Relaxed structures: Ag2SnS2Te

In Ag2SnS2Te, every Sn atom was replaced by Si, Ge or Pb. Each began in the structure of Ag2SnS2Te, and the atoms and the lattice relaxed within its symmetry.

Ag2SnS2Te (Imm2), relaxed in r2SCAN:
{"group": "Imm2", "cell": {"a": 4.312, "b": 12.43, "c": 6.105}, "sites": [["Ag", "4d", 0, 0.316, 0.0008], ["S", "4d", 0, 0.1654, 0.2843], ["Sn", "2a", 0, 0, 0.0827], ["Te", "2b", 0, 0.5, 0.2859]]}

Ag2SiS2Te (Imm2), relaxed in PBEsol:
{"group": "Imm2", "cell": {"a": 4.034, "b": 11.673, "c": 5.992}, "sites": [["Ag", "4d", 0, 0.3238, 0.0045], ["S", "4d", 0, 0.156, 0.264], ["Si", "2a", 0, 0, 0.0871], ["Te", "2b", 0, 0.5, 0.3147]]}

Ag2GeS2Te (Imm2), relaxed in r2SCAN:
{"group": "Imm2", "cell": {"a": 4.136, "b": 12.018, "c": 6.103}, "sites": [["Ag", "4d", 0, 0.3205, 0.9946], ["Ge", "2a", 0, 0, 0.9166], ["S", "4d", 0, 0.1571, 0.7313], ["Te", "2b", 0, 0.5, 0.6928]]}

Ag2PbS2Te (Imm2), relaxed in PBEsol:
{"group": "Imm2", "cell": {"a": 4.314, "b": 12.574, "c": 5.984}, "sites": [["Ag", "4d", 0, 0.3157, 0.9977], ["Pb", "2a", 0, 0, 0.9164], ["S", "4d", 0, 0.1761, 0.704], ["Te", "2b", 0, 0.5, 0.7415]]}

Ag2GeS2Te (Imm2), held on the lattice of Ag2SnS2Te, relaxed in r2SCAN:
{"group": "Imm2", "cell": {"a": 4.314, "b": 12.429, "c": 6.103}, "sites": [["Ag", "4d", 0, 0.3202, 0.0029], ["Ge", "2a", 0, 0, 0.0849], ["S", "4d", 0, 0.1546, 0.2687], ["Te", "2b", 0, 0.5, 0.3105]]}

Ag2GeS2Te (Imm2), held on the lattice of Ag2SnS2Te, relaxed in PBEsol:
{"group": "Imm2", "cell": {"a": 4.274, "b": 12.277, "c": 5.991}, "sites": [["Ag", "4d", 0, 0.3211, 0.0021], ["Ge", "2a", 0, 0, 0.0852], ["S", "4d", 0, 0.1584, 0.2727], ["Te", "2b", 0, 0.5, 0.304]]}
